Relaxed structures from a DFT study of these cases:
- an O vacancy near the interface of amorphous Al2O3 on amorphous InGa3Zn2O8
- an O vacancy with added N near the interface of amorphous Al2O3 on amorphous InGa3Zn2O8

They can include metastable forms and reference structures, such as a clean host or a free molecule. Learned potentials proposed many of the starting structures, and made any amorphous part.

A periodic cell (Al52Ga30In10NO157Zn20, charge +1), relaxed in r2SCAN:
270
Lattice="11 0 0 0 11 0 0 0 25.3497" pbc="T T T"
Ga 8.369 3.905 0.226
O 7.868 9.391 0.225
O 0.285 9.911 0.283
In 2.518 3.902 0.437
Zn 7.567 0.345 0.722
Zn 3.618 0.676 0.683
O 5.609 7.196 0.725
Ga 9.585 9.1 0.925
Ga 5.545 5.236 0.959
Ga 3.44 7.337 0.998
O 5.793 3.2 1.202
O 3.686 5.467 1.166
O 8.951 5.457 1.171
O 1.517 7.73 1.201
In 10.985 6.195 1.26
O 8.984 2.819 1.609
O 2.988 2.284 1.674
Zn 10.924 2.866 1.687
O 3.288 10.105 1.728
O 0.369 0.988 1.766
Zn 1.437 9.704 1.905
O 8.976 10.562 2.141
O 6.263 0.356 2.186
O 0.787 4.454 2.317
O 9.852 7.805 2.323
Ga 6.027 2.104 2.615
O 6.001 5.504 2.801
Zn 8.293 6.416 2.76
O 3.921 7.81 2.776
O 7.245 7.997 3.103
Ga 10.289 0.38 3.153
Zn 8.677 3.711 3.246
Ga 5.611 7.281 3.332
Ga 2.799 1.994 3.45
Ga 3.835 9.855 3.448
In 7.27 10.01 3.468
O 0.363 9.827 3.603
O 4.623 2.545 3.847
O 7.277 2.487 3.917
Zn 4.737 4.583 3.88
O 0.899 6.697 3.859
Ga 10.681 8.073 3.963
O 2.85 0.332 4.145
Ga 1.234 4.791 4.074
O 10.001 1.842 4.29
O 8.713 5.254 4.31
Zn 2.749 7.116 4.266
O 5.398 9.729 4.396
O 1.732 2.929 4.579
O 3.073 5.203 4.673
O 8.627 10.675 4.941
O 2.908 8.88 5.015
Zn 1.579 10.328 5.133
Ga 8.285 1.526 5.173
O 5.152 7.183 5.161
Ga 5.439 2.456 5.545
O 5.865 4.256 5.617
O 10.016 7.998 5.646
O 0.483 4.677 5.818
Zn 10.674 2.889 5.865
Ga 4.563 8.793 5.95
O 6.599 1.125 6.019
In 7.778 4.977 6.19
Zn 4.759 5.832 6.414
O 8.713 2.849 6.495
In 2.409 3.849 6.515
Zn 10.699 6.305 6.57
O 4.001 2.408 6.717
In 9.107 9.578 6.703
O 0.52 10.267 6.699
O 4.469 10.397 6.955
O 7.071 9.166 7.212
Ga 6.246 10.793 7.255
O 0.925 2.455 7.464
O 9.152 5.714 7.496
O 1.288 7.005 7.473
Zn 1.467 0.578 7.736
O 6.281 5.967 7.662
O 3.603 5.058 7.756
O 4.169 7.987 7.76
Ga 0.805 8.697 7.765
O 8.876 0.26 8.1
Ga 4.393 1.882 8.424
In 8.024 2.206 8.467
O 10.069 8.79 8.485
O 6.097 1.133 8.601
Ga 3.807 9.729 8.633
Zn 2.827 6.658 8.705
In 6.144 7.792 8.75
O 3.105 0.69 8.867
Ga 5.413 4.796 8.948
O 1.985 9.474 8.893
O 7.093 3.958 9.125
Ga 0.355 2.727 9.235
Zn 8.697 5.126 9.247
O 9.629 3.213 9.563
O 4.472 3.251 9.637
O 5.409 9.624 9.607
O 0.228 0.87 9.741
Ga 9.573 10.93 9.808
O 1.59 3.941 9.894
Ga 9.426 7.887 9.942
O 4.824 6.259 9.985
O 7.704 7.306 10.016
Zn 1.861 10.986 10.328
Zn 6.287 0.162 10.367
O 9.899 6.196 10.516
O 8.164 0.969 10.591
O 2.006 6.877 10.602
Ga 3.098 3.341 10.841
O 9.778 9.462 10.995
In 0.65 5.38 11.205
O 2.939 9.766 11.298
O 2.46 1.734 11.501
In 9.112 2.593 11.675
Zn 7.852 6.242 11.807
Ga 4.503 6.333 11.795
O 5.306 0.902 11.874
Ga 2.166 8.24 11.853
O 10.91 3.558 12.099
O 3.736 4.572 12.095
O 7.94 4.323 12.275
Zn 3.625 0.168 12.436
O 6.11 6.956 12.452
O 10.329 1.033 12.798
Ga 1.09 1.531 12.776
Ga 9.892 9.133 12.846
O 3.493 7.449 12.925
O 8.501 7.889 12.997
O 0.629 8.321 12.998
Ga 6.439 1.093 13.227
O 0.643 5.644 13.318
O 1.985 0.049 13.497
O 8.065 1.931 13.595
Ga 6.783 8.309 13.57
Zn 4.113 3.977 13.832
Al 0.148 4.052 13.866
O 6.653 10.243 13.878
O 1.407 2.798 14.022
Al 7.812 3.878 13.986
O 5.962 3.126 14.235
Al 0.694 7.07 14.293
O 9.741 10.03 14.445
Ga 9.566 0.929 14.601
O 9.523 3.913 14.606
Al 3.758 7.506 14.74
O 7.445 5.488 14.849
N 5.606 1.716 14.942
O 4.255 5.71 14.954
O 5.808 7.694 15.086
O 3.418 9.294 15.072
Al 2.061 10.484 15.136
O 2.124 6.839 15.252
O 10.328 7.283 15.356
Al 6.613 0.024 15.506
O 3.275 3.492 15.576
Al 5.864 5.855 15.705
Al 1.528 2.522 15.819
O 0.809 4.317 15.835
Al 8.731 6.519 15.759
O 10.63 1.91 15.907
Al 2.519 5.174 15.854
O 8.229 0.39 16.027
O 2.365 0.968 16.04
O 8.285 8.287 16.043
Al 9.994 9.017 15.966
O 0.733 9.67 16.029
Al 4.796 2.835 16.261
Al 9.909 3.6 16.402
O 5.764 9.898 16.506
O 5.785 4.257 16.674
Al 6.646 8.3 16.75
Al 4.117 9.357 16.716
O 8.159 2.916 16.937
O 9.076 5.21 16.93
O 4.179 7.649 17.035
O 6.832 6.47 17.161
Al 7.403 4.466 17.386
Al 8.114 1.286 17.561
O 2.654 5.34 17.595
O 2.979 10.204 17.634
O 4.405 1.946 17.676
O 1.66 2.61 17.768
Al 1.225 9.651 17.767
Al 2.784 1.034 17.922
O 10.295 9.163 18.096
O 10.429 3.5 18.206
Al 2.975 7.002 18.16
O 1.51 7.983 18.22
O 6.652 0.661 18.322
Al 1.314 4.368 18.384
O 6.969 8.617 18.463
O 1.026 0.251 18.575
O 9.497 0.88 18.555
Al 0.06 1.845 18.554
O 0.236 5.759 18.596
Al 7.375 6.909 18.944
Al 9.578 5.1 18.97
Al 10.877 7.467 18.961
O 7.641 4.83 19.095
O 9.118 6.919 19.078
Al 5.239 1.59 19.233
Al 6.491 10.112 19.423
Al 9.577 10.281 19.363
O 3.503 0.953 19.68
O 4.837 9.387 19.655
O 3.569 6.824 19.788
O 6.08 2.95 20.126
O 2.006 4.276 20.089
O 6.073 6.485 20.072
O 8.085 10.125 20.244
O 0.611 1.932 20.257
Al 1.113 0.182 20.486
Al 6.257 4.742 20.526
O 5.841 0.504 20.624
Al 5.019 7.865 20.646
O 2.21 9.758 20.585
O 9.903 4.732 20.685
O 0.306 7.521 20.681
Al 3.88 10.484 20.689
Al 3.057 5.53 20.847
O 10.571 10.346 20.779
Al 1.426 3.061 21.271
O 4.486 4.631 21.392
Al 6.686 1.86 21.49
Al 1.837 8.179 21.547
Al 0.156 5.856 21.558
O 6.374 8.621 21.597
O 3.704 8.236 21.89
Al 7.729 9.603 21.909
O 8.363 2.375 21.977
O 7.293 4.914 22.03
O 1.913 6.281 21.951
Al 8.979 4.247 22.154
O 1.131 0.43 22.279
O 2.803 2.475 22.267
O 0.525 4.012 22.411
O 4.031 10.955 22.484
Al 10.743 10.205 22.602
Al 4.239 3.429 22.676
O 9.214 9.079 22.728
O 5.729 2.492 22.849
O 9.876 6.058 22.774
O 7.215 0.125 22.862
O 0.927 8.854 23.046
Al 2.6 0.849 23.059
O 5.092 6.408 23.418
Al 8.551 1.388 23.47
Al 6.667 5.788 23.452
Al 4.298 7.926 23.495
Al 5.486 10.82 23.533
Al 9.335 7.495 23.56
O 10.053 0.501 23.877
O 9.338 3.785 23.947
Al 0.103 3.987 24.087
O 7.665 7.134 24.052
O 5.47 9.158 24.148
O 4.118 3.514 24.435
O 2.966 8.023 24.643
O 2.174 0.564 24.707
Al 5.771 2.618 24.771
O 6.705 4.596 24.828
Al 1.138 8.401 24.791
O 5.187 0.886 24.903
O 7.598 1.939 24.873
O 0.979 5.188 25.012
O 10.351 7.716 24.999
O 0.577 2.611 25.09
Al 6.657 8.212 25.08
Al 0.465 0.764 25.239

A periodic cell (Al52Ga30In10NO157Zn20, charge +2, net moment 1 μB), relaxed in r2SCAN:
270
Lattice="11 0 0 0 11 0 0 0 25.3497" pbc="T T T"
Ga 8.369 3.897 0.228
O 7.882 9.407 0.216
O 0.284 9.915 0.285
In 2.507 3.898 0.441
O 5.582 7.165 0.616
Zn 7.601 0.368 0.742
Zn 3.612 0.676 0.698
Ga 9.589 9.104 0.934
Ga 5.531 5.219 0.97
Ga 3.411 7.327 1.016
O 5.795 3.215 1.207
O 3.674 5.463 1.172
O 8.942 5.46 1.157
O 1.509 7.733 1.21
In 10.981 6.192 1.269
O 8.989 2.818 1.609
O 2.989 2.286 1.677
Zn 10.928 2.86 1.703
O 3.289 10.094 1.727
O 0.372 0.982 1.778
Zn 1.432 9.725 1.915
O 8.982 10.569 2.14
O 6.268 0.365 2.182
O 0.787 4.453 2.318
O 9.844 7.804 2.324
Ga 6.026 2.108 2.619
O 5.992 5.532 2.795
Zn 8.28 6.418 2.752
O 3.933 7.798 2.773
O 7.216 8.015 2.998
Ga 10.286 0.381 3.173
Zn 8.686 3.708 3.254
Ga 5.612 7.298 3.382
Ga 3.838 9.854 3.449
Ga 2.802 1.997 3.455
In 7.271 10.014 3.464
O 0.362 9.826 3.609
O 4.623 2.55 3.845
O 0.891 6.694 3.849
O 7.28 2.495 3.913
Zn 4.739 4.588 3.882
Ga 10.676 8.072 3.965
O 2.854 0.331 4.142
Ga 1.236 4.79 4.078
O 9.997 1.858 4.29
O 8.697 5.266 4.3
Zn 2.734 7.12 4.262
O 5.405 9.697 4.383
O 1.738 2.936 4.58
O 3.077 5.217 4.676
O 8.64 10.679 4.927
O 2.918 8.876 5.007
Zn 1.588 10.327 5.139
Ga 8.277 1.529 5.173
O 5.186 7.183 5.194
Ga 5.43 2.454 5.549
O 5.856 4.255 5.611
O 9.996 7.992 5.64
O 0.475 4.678 5.817
Zn 10.659 2.893 5.881
O 6.587 1.11 5.997
Ga 4.563 8.79 5.964
In 7.768 4.976 6.187
Zn 4.743 5.822 6.419
O 8.697 2.853 6.495
In 2.397 3.845 6.525
Zn 10.692 6.308 6.571
O 3.993 2.409 6.717
In 9.105 9.581 6.702
O 0.518 10.263 6.694
O 4.466 10.398 6.952
O 7.067 9.165 7.201
Ga 6.244 10.793 7.256
O 0.916 2.454 7.464
O 9.143 5.711 7.49
O 1.286 7.007 7.459
Zn 1.456 0.574 7.743
O 6.273 5.96 7.657
O 3.593 5.058 7.758
O 4.165 7.987 7.763
Ga 0.801 8.697 7.767
O 8.873 0.261 8.094
Ga 4.389 1.881 8.423
In 8.024 2.208 8.475
O 10.064 8.787 8.481
O 6.097 1.14 8.591
Ga 3.803 9.733 8.636
Zn 2.819 6.66 8.705
In 6.142 7.792 8.749
O 3.102 0.689 8.866
O 1.981 9.475 8.893
Ga 5.414 4.794 8.957
O 7.095 3.964 9.127
Ga 0.353 2.727 9.239
Zn 8.696 5.133 9.251
O 9.628 3.217 9.562
O 4.472 3.25 9.635
O 5.414 9.63 9.596
O 0.226 0.869 9.738
Ga 9.57 10.929 9.804
O 1.592 3.943 9.888
Ga 9.425 7.887 9.941
O 4.825 6.26 9.982
O 7.706 7.292 10.006
Zn 1.858 10.986 10.33
Zn 6.287 0.166 10.361
O 9.902 6.197 10.515
O 8.162 0.973 10.584
O 2.003 6.878 10.593
Ga 3.097 3.341 10.838
O 9.773 9.462 10.991
In 0.652 5.379 11.202
O 2.945 9.765 11.291
O 2.458 1.736 11.498
In 9.111 2.594 11.672
Zn 7.854 6.238 11.807
Ga 4.505 6.329 11.792
Ga 2.167 8.241 11.843
O 5.305 0.906 11.867
O 10.915 3.552 12.094
O 3.738 4.571 12.093
O 7.944 4.322 12.278
Zn 3.623 0.172 12.429
O 6.111 6.953 12.45
O 10.325 1.034 12.795
Ga 1.084 1.537 12.767
Ga 9.893 9.129 12.84
O 3.49 7.444 12.916
O 8.503 7.885 12.996
O 0.632 8.318 12.993
Ga 6.44 1.091 13.218
O 0.649 5.637 13.318
O 1.978 0.05 13.486
O 8.063 1.93 13.596
Ga 6.783 8.308 13.561
Zn 4.112 3.971 13.827
Al 0.146 4.047 13.857
O 6.655 10.24 13.871
O 1.398 2.792 14.028
Al 7.814 3.873 13.987
O 5.962 3.125 14.244
Al 0.699 7.065 14.287
O 9.748 10.028 14.44
Ga 9.568 0.927 14.595
O 9.527 3.912 14.608
Al 3.754 7.497 14.722
N 5.609 1.71 14.937
O 7.447 5.481 14.856
O 4.255 5.705 14.953
O 5.806 7.693 15.081
O 3.405 9.286 15.062
Al 2.048 10.478 15.118
O 2.126 6.834 15.255
O 10.333 7.279 15.351
Al 6.615 0.026 15.495
O 3.275 3.484 15.573
Al 5.862 5.851 15.703
Al 1.528 2.51 15.82
Al 8.739 6.513 15.751
O 10.629 1.901 15.915
O 0.811 4.309 15.855
Al 2.521 5.167 15.853
O 8.232 0.384 16.023
O 2.364 0.949 16.043
O 8.287 8.28 16.041
Al 9.995 9.011 15.952
O 0.734 9.662 16.034
Al 4.8 2.833 16.252
Al 9.92 3.6 16.4
O 5.761 9.905 16.5
O 5.784 4.255 16.677
Al 6.64 8.299 16.732
Al 4.113 9.358 16.692
O 8.167 2.918 16.936
O 9.081 5.212 16.936
O 4.191 7.657 17.048
O 6.825 6.472 17.163
Al 7.405 4.466 17.379
Al 8.13 1.286 17.549
O 2.659 5.335 17.596
O 4.408 1.946 17.671
O 3.002 10.193 17.657
O 1.663 2.596 17.77
Al 1.233 9.645 17.767
Al 2.79 1.028 17.918
O 10.301 9.154 18.111
O 10.435 3.495 18.21
Al 2.979 6.997 18.15
O 1.518 7.979 18.231
O 6.661 0.674 18.316
Al 1.312 4.359 18.372
O 6.966 8.629 18.447
O 1.033 0.239 18.582
O 9.493 0.865 18.568
Al 0.061 1.834 18.553
O 0.242 5.756 18.608
Al 7.377 6.917 18.925
Al 9.579 5.099 18.962
Al 10.877 7.467 18.958
O 7.634 4.831 19.093
O 9.118 6.919 19.078
Al 5.239 1.608 19.227
Al 6.505 10.142 19.375
Al 9.573 10.262 19.372
O 3.516 0.955 19.681
O 4.886 9.378 19.73
O 3.577 6.816 19.785
O 6.069 2.963 20.132
O 2.012 4.261 20.083
O 6.093 6.502 20.086
O 0.61 1.921 20.259
O 8.066 10.077 20.257
Al 1.112 0.172 20.487
Al 6.277 4.75 20.518
O 5.853 0.512 20.616
Al 4.982 7.822 20.649
O 2.23 9.756 20.602
O 9.9 4.734 20.68
O 0.295 7.526 20.686
Al 3.892 10.509 20.701
Al 3.048 5.517 20.837
O 10.564 10.343 20.79
Al 1.424 3.052 21.27
O 4.493 4.66 21.417
Al 6.686 1.869 21.488
Al 0.147 5.85 21.55
Al 1.824 8.177 21.555
O 6.365 8.594 21.664
O 1.905 6.278 21.934
O 3.701 8.201 21.91
Al 7.741 9.625 21.941
O 8.363 2.38 21.966
O 7.302 4.916 22.03
Al 8.988 4.237 22.147
O 1.137 0.426 22.281
O 2.805 2.474 22.268
O 0.519 4.006 22.408
O 4.037 10.954 22.494
Al 10.747 10.214 22.615
Al 4.239 3.429 22.677
O 9.219 9.084 22.74
O 9.879 6.047 22.782
O 7.219 0.139 22.865
O 5.724 2.483 22.851
Al 2.6 0.85 23.066
O 0.925 8.851 23.053
O 5.13 6.459 23.398
Al 8.569 1.426 23.479
Al 6.706 5.785 23.458
Al 4.294 7.972 23.526
Al 5.494 10.864 23.547
Al 9.358 7.495 23.562
O 10.057 0.515 23.881
O 9.337 3.756 23.941
O 7.68 7.147 24.041
Al 0.103 3.987 24.087
O 5.497 9.183 24.132
O 4.123 3.543 24.433
O 2.174 0.564 24.713
O 2.964 8.033 24.659
Al 5.768 2.633 24.777
O 6.702 4.598 24.821
Al 1.132 8.406 24.804
O 5.173 0.909 24.915
O 7.593 1.95 24.877
O 0.974 5.192 25.011
O 10.356 7.715 25.006
O 0.582 2.614 25.097
Al 6.682 8.229 25.073
Al 0.467 0.769 25.249

A periodic cell (Al52Ga30In10NO157Zn20, net moment 1 μB), relaxed in r2SCAN:
270
Lattice="11 0 0 0 11 0 0 0 25.3497" pbc="T T T"
Ga 8.357 3.92 0.219
O 7.862 9.377 0.23
O 0.272 9.906 0.285
In 2.498 3.905 0.432
Zn 7.567 0.326 0.712
Zn 3.571 0.701 0.672
O 5.62 7.202 0.759
Ga 5.533 5.23 0.94
Ga 9.58 9.088 0.937
Ga 3.422 7.346 0.982
O 3.678 5.477 1.141
O 5.767 3.183 1.192
O 8.947 5.475 1.161
O 1.506 7.732 1.188
In 10.981 6.191 1.251
O 8.969 2.834 1.598
O 2.966 2.302 1.689
Zn 10.918 2.865 1.701
O 3.28 10.133 1.732
O 0.354 0.983 1.759
Zn 1.435 9.717 1.905
O 8.999 10.555 2.147
O 6.288 0.35 2.185
O 0.775 4.465 2.339
O 9.889 7.808 2.35
Ga 6.058 2.098 2.607
O 3.935 7.839 2.744
O 6.029 5.498 2.769
Zn 8.324 6.429 2.775
O 7.274 8.017 3.089
Ga 10.311 0.372 3.178
Zn 8.684 3.723 3.247
Ga 5.635 7.29 3.24
Ga 3.863 9.887 3.442
Ga 2.833 2.017 3.474
In 7.316 10.027 3.489
O 0.414 9.846 3.644
O 4.668 2.546 3.858
O 7.314 2.464 3.916
Zn 4.807 4.581 3.893
O 0.981 6.728 3.867
Ga 10.746 8.08 3.983
Ga 1.284 4.827 4.086
O 2.875 0.353 4.157
O 10.066 1.871 4.284
O 8.753 5.264 4.305
Zn 2.838 7.13 4.277
O 5.436 9.79 4.39
O 1.77 2.961 4.603
O 3.139 5.211 4.651
O 8.721 10.686 4.937
O 2.982 8.901 5.011
O 5.189 7.222 5.096
Ga 8.372 1.548 5.183
Zn 1.65 10.324 5.192
Ga 5.532 2.47 5.545
O 5.962 4.271 5.605
O 10.134 8.034 5.687
Zn 10.748 2.959 5.88
O 0.588 4.755 5.857
Ga 4.64 8.834 5.933
O 6.701 1.149 6.045
In 7.879 5.011 6.23
Zn 4.875 5.87 6.364
O 8.801 2.893 6.479
In 2.499 3.862 6.526
O 4.104 2.418 6.736
Zn 10.866 6.392 6.688
In 9.254 9.606 6.735
O 0.818 10.251 6.88
O 4.599 10.431 6.969
O 7.217 9.205 7.277
Ga 6.376 10.82 7.289
O 1.004 2.521 7.477
O 9.271 5.768 7.495
O 6.377 6.046 7.614
O 3.732 5.08 7.702
O 1.402 7.098 7.684
O 4.272 8.054 7.741
Zn 1.544 0.693 7.877
O 9.069 0.325 8.018
Ga 1.022 8.8 8.079
Ga 4.533 1.905 8.445
In 8.135 2.217 8.471
O 6.213 1.132 8.642
O 10.22 8.954 8.598
Zn 3.033 6.675 8.737
Ga 3.956 9.771 8.65
In 6.251 7.828 8.772
O 3.253 0.691 8.894
Ga 5.508 4.825 8.891
O 7.19 4.006 9.007
Ga 0.438 2.782 9.274
Zn 8.868 5.166 9.267
O 2.228 9.424 9.33
O 9.711 3.264 9.539
O 4.56 3.29 9.642
O 0.409 0.886 9.734
O 5.498 9.643 9.709
O 1.685 4.032 9.816
Ga 9.744 10.935 9.758
O 4.862 6.282 9.898
O 7.874 7.258 9.941
Ga 9.576 7.927 9.999
O 10.239 6.274 10.344
Zn 2.267 0.13 10.55
Zn 6.395 0.243 10.512
O 8.315 1.008 10.469
Ga 3.147 3.357 10.809
O 2.351 6.959 10.809
O 9.808 9.502 11.044
In 0.863 5.418 11.241
O 2.427 1.833 11.5
In 9.138 2.617 11.652
Zn 7.771 6.312 11.701
Ga 4.295 6.397 11.699
O 5.438 1.062 11.923
O 0.02 3.524 12.046
O 3.488 4.682 12.047
O 3.012 10.034 12.004
O 8.251 4.511 12.092
Ga 2.231 8.352 12.08
O 5.999 6.896 12.305
Ga 1.002 1.623 12.674
O 10.223 1.084 12.791
O 8.44 7.86 12.945
Ga 9.823 9.12 12.878
O 0.593 8.298 13.024
O 3.527 7.484 13.085
Zn 4.491 10.781 13.156
O 0.685 5.632 13.326
Ga 6.127 1.984 13.354
O 1.58 10.945 13.419
Ga 6.659 8.141 13.504
O 8.007 2.191 13.574
O 5.983 3.819 13.553
O 6.289 9.93 13.703
Al 0.13 4.055 13.843
Zn 4.079 4.127 13.775
Al 7.822 4.134 13.774
O 1.312 2.749 14.039
Al 0.682 7.048 14.316
Ga 9.394 0.98 14.547
O 9.65 10.032 14.457
O 9.513 4.061 14.579
N 5.241 1.255 14.849
O 7.482 5.634 14.756
Al 3.735 7.49 14.903
O 3.363 9.382 15.025
O 4.158 5.685 15.053
O 5.739 7.571 15.082
Al 1.923 10.469 15.089
Al 6.379 10.872 15.236
O 2.064 6.83 15.322
O 10.301 7.277 15.338
O 3.231 3.435 15.512
Al 5.855 5.724 15.588
Al 8.749 6.482 15.722
O 7.984 0.391 15.83
Al 1.46 2.509 15.803
O 10.5 1.91 15.869
O 0.79 4.295 15.87
Al 2.507 5.124 15.861
O 2.233 0.928 16.003
Al 9.918 8.991 15.961
O 0.662 9.623 16.027
Al 4.736 2.601 16.069
O 8.24 8.2 16.085
Al 9.813 3.575 16.366
O 5.823 4.049 16.41
O 5.748 9.791 16.474
Al 6.566 8.193 16.712
Al 4.067 9.432 16.688
O 8.982 5.178 16.928
O 4.014 7.704 16.942
O 8.13 2.86 16.951
O 6.654 6.336 17.164
Al 7.991 1.191 17.423
Al 7.308 4.385 17.351
O 4.336 1.924 17.629
O 2.606 5.311 17.605
O 2.915 10.211 17.645
O 1.583 2.565 17.749
Al 1.165 9.629 17.755
Al 2.713 1.033 17.898
Al 2.889 6.994 18.117
O 10.212 9.121 18.082
O 10.369 3.48 18.188
O 1.43 7.97 18.235
O 6.575 0.609 18.306
Al 1.231 4.341 18.332
O 9.396 0.809 18.445
O 6.865 8.521 18.441
Al 10.958 1.808 18.515
O 0.933 0.216 18.566
O 0.162 5.739 18.584
Al 9.501 5.061 18.938
Al 7.281 6.821 18.907
Al 10.785 7.444 18.947
O 7.546 4.771 19.072
O 9.027 6.868 19.068
Al 5.175 1.563 19.183
Al 9.5 10.255 19.329
Al 6.423 10.062 19.352
O 4.773 9.358 19.643
O 3.432 0.952 19.662
O 3.514 6.807 19.741
O 6.002 2.913 20.118
O 1.939 4.242 20.052
O 6.008 6.44 20.086
O 0.52 1.907 20.23
O 8.003 10.063 20.206
Al 1.043 0.16 20.461
Al 6.194 4.701 20.519
O 5.755 0.466 20.602
Al 4.956 7.834 20.621
O 2.161 9.749 20.586
O 9.828 4.71 20.668
O 0.222 7.516 20.669
Al 3.841 10.491 20.664
Al 2.992 5.502 20.791
O 10.488 10.34 20.758
Al 1.361 3.033 21.234
O 4.418 4.617 21.387
Al 6.615 1.816 21.467
Al 0.086 5.84 21.52
Al 1.78 8.155 21.521
O 6.294 8.572 21.622
O 1.845 6.254 21.896
O 3.645 8.178 21.876
Al 7.658 9.56 21.878
O 8.3 2.344 21.963
O 7.239 4.882 22.026
Al 8.923 4.205 22.137
O 2.742 2.454 22.247
O 1.065 0.414 22.261
O 0.466 3.98 22.387
O 3.974 10.926 22.48
Al 10.682 10.186 22.579
Al 4.182 3.404 22.661
O 9.154 9.063 22.709
O 7.157 0.099 22.832
O 5.675 2.465 22.836
O 9.842 6.046 22.77
Al 2.54 0.826 23.035
O 0.875 8.837 23.032
Al 8.495 1.351 23.45
Al 6.636 5.778 23.441
O 5.057 6.388 23.475
Al 4.277 7.916 23.472
Al 5.434 10.803 23.526
Al 9.307 7.485 23.552
O 10.002 0.477 23.872
O 9.3 3.775 23.934
O 7.637 7.121 24.046
Al 0.068 3.976 24.067
O 5.441 9.146 24.154
O 4.082 3.494 24.425
O 2.945 8.034 24.628
O 2.132 0.566 24.693
Al 5.74 2.594 24.761
O 6.688 4.588 24.824
Al 1.114 8.405 24.778
O 5.145 0.87 24.897
O 7.562 1.91 24.859
O 0.955 5.172 24.999
O 10.325 7.713 24.997
O 0.534 2.606 25.087
Al 6.643 8.207 25.076
Al 0.424 0.761 25.232
